Computed properties of AgBiSiSe4 (C2)

AgBiSiSe4 was derived from AgInSiSe4 (I-4; itself a constructed crystal) by replacing In by Bi, then rearranging the Ag and Bi atoms into a pattern of space group C2.

Method
VASP relaxed the cell in PBEsol, with PBE PAW potentials (Si, Se, Ag, Bi_d), a 450 eV cutoff, Gaussian smearing of 0.02 eV. That geometry also served for the hybrid HSE06 (VASP).

Computing times, on virtual CPUs of a shared Intel Xeon server
Method | k-points | One run
PBEsol (VASP) | 3×3×3 | not given
r2SCAN (VASP) | 3×3×3 | not given
TASK (GPAW) | 3×3×3 | 14 min on 8 CPUs
DD-r2SCANH (VASP) | 2×2×2 | not given
HSE06 (VASP) | 2×2×2 | not given
One run is the wall time to compute the 21-atom cell from scratch, at fixed geometry with those k-points, plus any analysis of its bands, orbitals and charges, which differs between methods. One run of DD-r2SCANH (VASP) leaves out the run for its permittivity.

An atom moved by 1.5 Å as the cell relaxed, so its bonds may not be those that it was built with. The cell's proportions changed by 30% as it relaxed. A machine-learned potential finds that this structure, once disturbed, distorts and gains at least 11 meV per atom. Spin-orbit coupling is left out of the properties listed below, though the crystal holds Bi.

Structure
data_AgBiSiSe4
_symmetry_space_group_name_H-M 'C2'
_symmetry_Int_Tables_number 5
_cell_length_a 9.002
_cell_length_b 11.255
_cell_length_c 11.248
_cell_angle_alpha 90
_cell_angle_beta 102.8
_cell_angle_gamma 90
loop_
_atom_site_label
_atom_site_fract_x
_atom_site_fract_y
_atom_site_fract_z
Si1 0 0.5202 0
Si2 0.1499 0.0204 0.3546
Se1 0.2196 0.4078 0.0157
Se2 0.1235 0.429 0.6496
Se3 0.4994 0.3583 0.3187
Se4 0.1029 0.1609 0.2029
Se5 0.1915 0.1148 0.5405
Se6 0.0699 0.6409 0.166
Ag1 0 0.0457 0
Bi1 0.1978 0.4264 0.2735
Ag2 0.3241 0.7243 0.1309
Bi2 0 0.6183 0.5

Stability
At 0 K, the machine-learned potential PET-OMAD-S finds it unstable, with imaginary vibration at the zone centre (down to 39i cm⁻¹). In PBEsol another ordering, of space group P1, lies 20 meV/atom lower.

Properties
Property | PBEsol | HSE06
Band gap (eV) | 1.11 | 1.75
Formation energy (eV/atom) | −0.235 | n/a
Volume per atom (Å³) | 26.46 | n/a
Harmonic-mean hole mass (m_e) | 0.68 | n/a

In PBEsol the gap is indirect; the valence edge is mainly Se p; the conduction edge is mainly Bi p and Se p. r2SCAN in the program VASP disagrees on the volume per atom, giving 28.40 Å³.